Relaxed structures: R-3m GeSb2Te4(0001) on F-43m SiC(100)

6 cells of GeSb2Te4(0001) on 10 of SiC(100), with [1-210] along [001]; the film is strained by +2.1% and −1.7% in the plane and −0.1% along its normal. The learned potential PET-MAD placed the film on the substrate, for up to three pairs of terminations. DFT then relaxed up to 6 Å on each side of the interface, with the rest of the substrate held and the rest of the film rigid, and the same atoms of each slab alone.

The interface (90 C, 12 Ge, 24 Sb, 90 Si and 48 Te atoms), relaxed in r2SCAN+rVV10:
264
Lattice="3.0762 3.0762 0 -15.3808 15.3808 0 0 0 60.48" pbc="T T F"
C -1.54 3.111 7.288
C -4.616 6.187 7.288
C -7.692 9.264 7.288
C -10.768 12.34 7.288
C -13.844 15.416 7.288
Si -2.814 3.08 8.447
Si -0.267 3.081 8.445
Si -5.89 6.156 8.447
Si -3.343 6.157 8.445
Si -8.966 9.232 8.447
Si -6.419 9.233 8.445
Si -12.042 12.308 8.447
Si -9.496 12.309 8.445
Si -15.118 15.384 8.447
Si -12.572 15.385 8.445
C -0.004 1.541 9.495
C -3.08 4.617 9.495
C 0.003 4.617 9.496
C -6.156 7.693 9.495
C -3.073 7.693 9.496
C -9.232 10.769 9.495
C -6.149 10.769 9.496
C -12.308 13.845 9.495
C -9.226 13.845 9.496
C -12.302 16.921 9.496
Si 1.538 1.551 10.594
Si -1.538 4.627 10.594
Si 1.539 4.606 10.596
Si -4.614 7.704 10.594
Si -1.538 7.682 10.596
Si -7.69 10.78 10.594
Si -4.614 10.758 10.596
Si -7.69 13.834 10.596
Si -10.766 13.856 10.594
Si -10.766 16.91 10.596
C -1.54 3.078 11.669
C 1.538 3.078 11.674
C -4.616 6.154 11.669
C -1.538 6.154 11.674
C -7.692 9.23 11.669
C -4.614 9.23 11.674
C -10.768 12.306 11.669
C -7.691 12.306 11.674
C -13.844 15.382 11.669
C -10.767 15.382 11.674
Si 0 0 12.766
Si -3.076 3.077 12.766
Si -0.002 3.076 12.765
Si -6.152 6.153 12.766
Si -3.078 6.153 12.765
Si -9.228 9.229 12.766
Si -6.154 9.229 12.765
Si -12.305 12.305 12.766
Si -9.23 12.305 12.765
Si -12.307 15.381 12.765
C 0 1.538 13.844
C -3.076 4.614 13.844
C 0 4.614 13.844
C -6.152 7.69 13.844
C -3.076 7.69 13.844
C -9.229 10.767 13.844
C -6.152 10.767 13.844
C -12.305 13.843 13.844
C -9.229 13.843 13.844
C -12.305 16.919 13.844
Si -1.538 1.538 14.932
Si 1.538 1.538 14.932
Si -4.614 4.614 14.932
Si -1.538 4.614 14.932
Si -7.69 7.69 14.932
Si -4.614 7.69 14.932
Si -10.767 10.767 14.932
Si -7.69 10.767 14.932
Si -13.843 13.843 14.932
Si -10.767 13.843 14.932
C -1.538 3.076 16.019
C 1.538 3.076 16.019
C -4.614 6.152 16.019
C -1.538 6.152 16.019
C -7.69 9.229 16.019
C -4.614 9.229 16.019
C -10.767 12.305 16.019
C -7.69 12.305 16.019
C -13.843 15.381 16.019
C -10.767 15.381 16.019
Si 0 0 17.107
Si -3.076 3.076 17.107
Si 0 3.076 17.107
Si -6.152 6.152 17.107
Si -3.076 6.152 17.107
Si -9.229 9.228 17.107
Si -6.152 9.228 17.107
Si -12.305 12.305 17.107
Si -9.229 12.305 17.107
Si -12.305 15.381 17.107
C 0 1.538 18.194
C -3.076 4.614 18.194
C 0 4.614 18.194
C -6.152 7.69 18.194
C -3.076 7.69 18.194
C -9.229 10.767 18.194
C -6.152 10.767 18.194
C -12.305 13.843 18.194
C -9.229 13.843 18.194
C -12.305 16.919 18.194
Si -1.538 1.538 19.282
Si 1.538 1.538 19.282
Si -4.614 4.614 19.282
Si -1.538 4.614 19.282
Si -7.69 7.69 19.282
Si -4.614 7.69 19.282
Si -10.767 10.767 19.282
Si -7.69 10.767 19.282
Si -13.843 13.843 19.282
Si -10.767 13.843 19.282
C -1.538 3.076 20.37
C 1.538 3.076 20.37
C -4.614 6.152 20.37
C -1.538 6.152 20.37
C -7.69 9.229 20.37
C -4.614 9.229 20.37
C -10.767 12.305 20.37
C -7.69 12.305 20.37
C -13.843 15.381 20.37
C -10.767 15.381 20.37
Si -12.302 15.398 21.45
Si -0.006 0.005 21.452
Si -3.066 3.07 21.462
Si -0.008 3.073 21.459
Si -3.064 6.143 21.453
Si -6.159 9.211 21.461
Si -3.083 9.21 21.452
Si -12.295 12.327 21.457
Si -9.23 12.314 21.47
Si -6.157 12.303 21.468
C -0.035 1.538 22.533
C -3.041 4.613 22.546
C -6.185 7.66 22.548
C -3.074 7.675 22.538
C -12.271 13.869 22.53
C -12.305 16.931 22.529
C -0.001 4.609 22.552
C -9.237 10.768 22.578
C -6.167 10.752 22.557
C -9.217 13.867 22.555
Si 1.506 1.538 23.596
Si -4.577 4.616 23.602
Si -4.635 7.627 23.604
Si -13.815 13.895 23.594
Si -10.746 13.934 23.649
Si -1.502 4.615 23.669
Si 1.515 4.579 23.663
Si -7.69 10.742 23.651
Si -4.646 10.707 23.658
Si -10.786 10.803 23.665
C -13.847 15.405 24.647
C 1.509 3.032 24.732
C -4.599 6.112 24.719
C -1.498 6.205 24.723
C -4.654 9.127 24.705
C -10.78 12.4 24.743
C -10.739 15.479 24.733
C -1.526 3.047 24.763
C -7.715 9.2 24.765
C -7.706 12.284 24.755
Si 0.019 2.739 25.849
Si -3.044 3.324 25.815
Si -3.042 6.37 25.819
Si -6.171 8.891 25.801
Si -3.089 8.917 25.777
Si -9.262 12.234 25.799
Si -12.323 12.724 25.839
Si -12.355 15.71 25.784
Si -12.27 18.212 25.8
Si -9.259 9.302 25.854
C -6.338 7.349 26.834
C 0.109 1.232 26.886
C -9.501 10.794 26.945
C -12.412 14.224 26.881
C -2.791 4.846 26.954
Te -0.577 4.626 27.556
Te -5.771 10.609 27.618
Te -8.616 14.003 27.555
Te -5.451 7.48 28.731
Te -0.697 1.274 28.809
Te -11.589 14.563 28.754
Sb -8.443 10.977 28.944
Sb -3.119 4.504 29.242
Sb -2.769 7.316 30.101
Sb -11.202 12.163 30.36
Sb 1.526 1.748 30.706
Sb -7.694 8.421 30.652
Te -0.027 3.537 32.287
Te -5.374 8.705 32.4
Te -9.472 9.743 32.527
Te -10.402 13.826 32.48
Te -14.372 14.83 32.481
Te -4.229 4.529 32.571
Ge -0.857 1.21 34.117
Ge -1.883 5.311 34.117
Ge -5.984 6.336 34.117
Ge -7.009 10.438 34.117
Ge -11.111 11.463 34.117
Ge -12.136 15.565 34.117
Te 1.528 1.902 35.805
Te -2.573 2.927 35.805
Te -3.598 7.029 35.805
Te -7.7 8.054 35.805
Te -8.725 12.156 35.805
Te -12.827 13.181 35.805
Sb -0.19 3.618 37.81
Sb -4.291 4.644 37.81
Sb -5.317 8.745 37.81
Sb -9.418 9.771 37.81
Sb -10.444 13.872 37.81
Sb -14.545 14.898 37.81
Te -0.887 1.24 39.505
Te -1.913 5.341 39.505
Te -6.014 6.367 39.505
Te -7.04 10.468 39.505
Te -11.141 11.494 39.505
Te -12.166 15.595 39.505
Te 1.569 1.861 42.462
Te -2.533 2.887 42.462
Te -3.558 6.988 42.462
Te -7.66 8.014 42.462
Te -8.685 12.115 42.462
Te -12.787 13.14 42.462
Sb -0.156 3.585 44.158
Sb -4.258 4.61 44.158
Sb -5.283 8.712 44.158
Sb -9.385 9.737 44.158
Sb -10.41 13.839 44.158
Sb -14.511 14.864 44.158
Te -0.847 1.202 46.164
Te -1.872 5.303 46.164
Te -5.974 6.328 46.164
Te -6.999 10.43 46.164
Te -11.101 11.456 46.164
Te -12.126 15.557 46.164
Ge 1.536 1.893 47.852
Ge -2.566 2.919 47.852
Ge -3.591 7.02 47.852
Ge -7.693 8.046 47.852
Ge -8.718 12.147 47.852
Ge -12.82 13.172 47.852
Te -0.208 3.641 49.511
Te -4.309 4.666 49.511
Te -5.335 8.768 49.511
Te -9.436 9.793 49.511
Te -10.462 13.895 49.511
Te -14.563 14.92 49.511
Sb -0.912 1.275 51.531
Sb -1.938 5.376 51.531
Sb -6.039 6.402 51.531
Sb -7.064 10.503 51.531
Sb -11.166 11.528 51.531
Sb -12.191 15.63 51.531
Te 1.45 1.984 53.229
Te -2.651 3.009 53.229
Te -3.677 7.111 53.229
Te -7.778 8.136 53.229
Te -8.803 12.238 53.229
Te -12.905 13.263 53.229

The strained slab of R-3m GeSb2Te4(0001) alone (12 Ge, 24 Sb and 48 Te atoms), relaxed in r2SCAN+rVV10:
84
Lattice="3.0762 3.0762 0 -15.3808 15.3808 0 0 0 38.4" pbc="T T F"
Te -0.72 1.246 6.948
Te -1.745 5.348 6.948
Te -5.846 6.373 6.948
Te -6.872 10.475 6.948
Te -10.973 11.5 6.948
Te -11.999 15.602 6.948
Sb 1.664 1.938 8.643
Sb -2.437 2.963 8.643
Sb -3.463 7.064 8.643
Sb -7.564 8.09 8.643
Sb -8.59 12.191 8.643
Sb -12.691 13.217 8.643
Te -0.086 3.688 10.64
Te -4.187 4.713 10.64
Te -5.213 8.815 10.64
Te -9.314 9.84 10.64
Te -10.339 13.942 10.64
Te -14.441 14.967 10.64
Ge -0.791 1.315 12.32
Ge -1.817 5.417 12.32
Ge -5.918 6.442 12.32
Ge -6.944 10.544 12.32
Ge -11.045 11.569 12.32
Ge -12.071 15.671 12.32
Te 1.594 2.008 14.008
Te -2.507 3.033 14.008
Te -3.533 7.135 14.008
Te -7.634 8.16 14.008
Te -8.66 12.262 14.008
Te -12.761 13.287 14.008
Sb -0.124 3.724 16.013
Sb -4.226 4.75 16.013
Sb -5.251 8.851 16.013
Sb -9.352 9.876 16.013
Sb -10.378 13.978 16.013
Sb -14.479 15.003 16.013
Te -0.822 1.346 17.709
Te -1.847 5.447 17.709
Te -5.949 6.473 17.709
Te -6.974 10.574 17.709
Te -11.076 11.6 17.709
Te -12.101 15.701 17.709
Te 1.634 1.967 20.666
Te -2.467 2.992 20.666
Te -3.493 7.094 20.666
Te -7.594 8.119 20.666
Te -8.62 12.221 20.666
Te -12.721 13.246 20.666
Sb -0.09 3.691 22.362
Sb -4.192 4.716 22.362
Sb -5.218 8.818 22.362
Sb -9.319 9.843 22.362
Sb -10.344 13.944 22.362
Sb -14.446 14.97 22.362
Te -0.781 1.307 24.367
Te -1.807 5.409 24.367
Te -5.908 6.434 24.367
Te -6.934 10.536 24.367
Te -11.035 11.561 24.367
Te -12.06 15.663 24.367
Ge 1.601 1.999 26.055
Ge -2.5 3.024 26.055
Ge -3.526 7.126 26.055
Ge -7.627 8.151 26.055
Ge -8.653 12.253 26.055
Ge -12.754 13.278 26.055
Te -0.142 3.747 27.714
Te -4.244 4.772 27.714
Te -5.269 8.873 27.714
Te -9.371 9.899 27.714
Te -10.396 14 27.714
Te -14.498 15.026 27.714
Sb -0.847 1.38 29.735
Sb -1.872 5.482 29.735
Sb -5.973 6.507 29.735
Sb -6.999 10.609 29.735
Sb -11.1 11.634 29.735
Sb -12.126 15.736 29.735
Te 1.516 2.09 31.432
Te -2.586 3.115 31.432
Te -3.611 7.217 31.432
Te -7.712 8.242 31.432
Te -8.738 12.344 31.432
Te -12.839 13.369 31.432

The interface (90 C, 12 Ge, 24 Sb, 90 Si and 48 Te atoms), relaxed in r2SCAN+rVV10:
264
Lattice="3.0762 3.0762 0 -15.3808 15.3808 0 0 0 60.48" pbc="T T F"
Si 1.528 1.548 7.016
Si -1.548 4.625 7.016
Si -4.624 7.701 7.016
Si -7.7 10.777 7.016
Si -10.776 13.853 7.016
C 1.538 2.413 8.659
C -1.538 3.746 8.656
C -1.538 5.489 8.659
C -4.614 6.822 8.656
C -4.614 8.565 8.659
C -7.69 9.898 8.656
C -7.691 11.641 8.659
C -10.766 12.974 8.656
C -10.767 14.717 8.659
C -13.842 16.051 8.656
Si 0 0.004 9.596
Si -3.076 3.081 9.596
Si -0.002 3.078 9.597
Si -6.152 6.157 9.596
Si -3.078 6.155 9.597
Si -9.229 9.233 9.596
Si -6.154 9.231 9.597
Si -12.305 12.309 9.596
Si -9.23 12.307 9.597
Si -12.306 15.383 9.597
C -0.082 1.541 10.702
C -3.158 4.617 10.702
C 0.082 4.617 10.7
C -6.234 7.693 10.702
C -2.994 7.693 10.7
C -9.31 10.769 10.702
C -6.071 10.769 10.7
C -12.387 13.846 10.702
C -9.147 13.845 10.7
C -12.223 16.922 10.7
Si -1.538 1.54 11.833
Si 1.538 1.541 11.763
Si -4.615 4.616 11.833
Si -1.539 4.617 11.763
Si -7.691 7.692 11.833
Si -4.615 7.693 11.763
Si -10.767 10.768 11.833
Si -7.691 10.769 11.763
Si -13.843 13.845 11.833
Si -10.767 13.845 11.763
C -1.538 3.093 12.883
C 1.538 3.063 12.883
C -1.539 6.139 12.883
C -4.615 6.169 12.883
C -7.691 9.245 12.883
C -4.615 9.215 12.883
C -10.767 12.321 12.883
C -7.691 12.292 12.883
C -13.843 15.398 12.883
C -10.767 15.368 12.883
Si 0 0 13.969
Si -3.076 3.076 13.969
Si 0 3.076 13.969
Si -6.152 6.152 13.969
Si -3.076 6.152 13.969
Si -9.229 9.228 13.969
Si -6.152 9.228 13.969
Si -12.305 12.305 13.969
Si -9.229 12.305 13.969
Si -12.305 15.381 13.969
C 0 1.538 15.056
C -3.076 4.614 15.056
C 0 4.614 15.056
C -6.152 7.69 15.056
C -3.076 7.69 15.056
C -9.229 10.767 15.056
C -6.152 10.767 15.056
C -12.305 13.843 15.056
C -9.229 13.843 15.056
C -12.305 16.919 15.056
Si -1.538 1.538 16.144
Si 1.538 1.538 16.144
Si -4.614 4.614 16.144
Si -1.538 4.614 16.144
Si -7.69 7.69 16.144
Si -4.614 7.69 16.144
Si -10.767 10.767 16.144
Si -7.69 10.767 16.144
Si -13.843 13.843 16.144
Si -10.767 13.843 16.144
C -1.538 3.076 17.231
C 1.538 3.076 17.231
C -4.614 6.152 17.231
C -1.538 6.152 17.231
C -7.69 9.229 17.231
C -4.614 9.229 17.231
C -10.767 12.305 17.231
C -7.69 12.305 17.231
C -13.843 15.381 17.231
C -10.767 15.381 17.231
Si 0 0 18.319
Si -3.076 3.076 18.319
Si 0 3.076 18.319
Si -6.152 6.152 18.319
Si -3.076 6.152 18.319
Si -9.229 9.228 18.319
Si -6.152 9.228 18.319
Si -12.305 12.305 18.319
Si -9.229 12.305 18.319
Si -12.305 15.381 18.319
C 0 1.538 19.407
C -3.076 4.614 19.407
C 0 4.614 19.407
C -6.152 7.69 19.407
C -3.076 7.69 19.407
C -9.229 10.767 19.407
C -6.152 10.767 19.407
C -12.305 13.843 19.407
C -9.229 13.843 19.407
C -12.305 16.919 19.407
Si -1.538 1.538 20.494
Si 1.538 1.538 20.494
Si -4.614 4.614 20.494
Si -1.538 4.614 20.494
Si -7.69 7.69 20.494
Si -4.614 7.69 20.494
Si -10.767 10.767 20.494
Si -7.69 10.767 20.494
Si -13.843 13.843 20.494
Si -10.767 13.843 20.494
C -1.528 3.069 21.579
C 1.53 3.089 21.572
C -1.546 6.145 21.577
C -4.601 6.161 21.588
C -7.674 9.227 21.606
C -4.606 9.236 21.596
C -10.774 12.291 21.579
C -7.701 12.304 21.602
C -13.833 15.39 21.558
C -10.78 15.367 21.562
Si 0.01 0.034 22.623
Si 0.001 6.118 22.643
Si -9.259 15.355 22.643
Si 0.007 3.081 22.688
Si -3.066 6.145 22.69
Si -6.128 6.172 22.678
Si -9.227 9.231 22.678
Si -6.124 9.22 22.712
Si -9.261 12.312 22.693
Si -12.31 15.374 22.657
C -3.079 4.529 23.724
C -12.351 13.774 23.705
C -12.272 16.985 23.664
C 0.033 1.527 23.756
C -0.011 4.636 23.789
C -6.087 7.671 23.836
C -3.039 7.746 23.76
C -9.263 10.753 23.789
C -6.117 10.787 23.797
C -9.315 13.861 23.786
Si -7.687 10.781 24.811
Si -13.741 16.94 24.792
Si -10.796 16.922 24.829
Si -1.511 1.526 24.864
Si -4.581 4.588 24.857
Si -1.589 4.558 24.866
Si -7.627 7.639 24.913
Si -10.916 13.827 24.899
Si -7.795 13.916 24.86
Si -4.495 7.714 24.954
C -13.21 15.386 25.72
C -3.912 6.09 25.822
C -2.164 6.125 25.795
C -11.513 15.406 25.781
C 1.653 3.067 25.877
C -10.875 12.311 25.945
C -7.83 12.315 25.917
C -1.497 3.056 25.966
C -4.577 9.241 26.021
C -7.585 9.266 25.96
Si 0.106 2.935 26.678
Si -9.417 12.175 26.912
Si -6.037 9.333 27.025
Te -9.265 9.411 27.265
Si -3.001 5.901 27.397
Si -12.445 15.685 27.359
Te -2.972 3.626 28.806
Te 1.075 2.239 29.002
Te -13.178 13.61 28.998
Te -3.811 7.547 29.11
Te -8.975 12.685 29.341
Sb -6.078 9.608 29.672
Sb -8.808 9.555 30.524
Sb -0.707 3.989 30.701
Sb -14.827 15.291 30.799
Sb -4.625 5.226 30.929
Sb -10.915 14.228 30.855
Te -1.285 1.796 32.627
Te -2.282 5.854 32.77
Te -6.439 6.872 32.816
Te -11.559 11.985 32.775
Te -12.627 16.049 32.761
Te -7.525 10.928 32.855
Ge 1.047 2.444 34.428
Ge -3.055 3.469 34.428
Ge -4.08 7.57 34.428
Ge -8.182 8.596 34.428
Ge -9.207 12.697 34.428
Ge -13.309 13.723 34.428
Te -0.669 4.161 36.117
Te -4.771 5.187 36.117
Te -5.796 9.288 36.117
Te -9.898 10.314 36.117
Te -10.923 14.415 36.117
Te -15.025 15.441 36.117
Sb -1.362 1.776 38.122
Sb -2.388 5.878 38.122
Sb -6.489 6.903 38.122
Sb -7.514 11.004 38.122
Sb -11.616 12.03 38.122
Sb -12.641 16.131 38.122
Te 1.016 2.474 39.817
Te -3.085 3.499 39.817
Te -4.111 7.601 39.817
Te -8.212 8.626 39.817
Te -9.238 12.728 39.817
Te -13.339 13.753 39.817
Te -0.629 4.121 42.774
Te -4.731 5.146 42.774
Te -5.756 9.248 42.774
Te -9.858 10.273 42.774
Te -10.883 14.374 42.774
Te -14.985 15.4 42.774
Sb -1.329 1.743 44.47
Sb -2.354 5.844 44.47
Sb -6.456 6.869 44.47
Sb -7.481 10.971 44.47
Sb -11.582 11.996 44.47
Sb -12.608 16.098 44.47
Te 1.057 2.436 46.476
Te -3.045 3.461 46.476
Te -4.07 7.562 46.476
Te -8.172 8.588 46.476
Te -9.197 12.689 46.476
Te -13.299 13.715 46.476
Ge -0.662 4.152 48.164
Ge -4.764 5.178 48.164
Ge -5.789 9.279 48.164
Ge -9.891 10.305 48.164
Ge -10.916 14.406 48.164
Ge -15.018 15.432 48.164
Te -1.38 1.799 49.823
Te -2.406 5.9 49.823
Te -6.507 6.925 49.823
Te -7.533 11.027 49.823
Te -11.634 12.052 49.823
Te -12.659 16.154 49.823
Sb 0.991 2.509 51.843
Sb -3.11 3.534 51.843
Sb -4.136 7.636 51.843
Sb -8.237 8.661 51.843
Sb -9.262 12.762 51.843
Sb -13.364 13.788 51.843
Te -0.748 4.243 53.541
Te -4.849 5.269 53.541
Te -5.874 9.37 53.541
Te -9.976 10.396 53.541
Te -11.001 14.497 53.541
Te -15.103 15.522 53.541
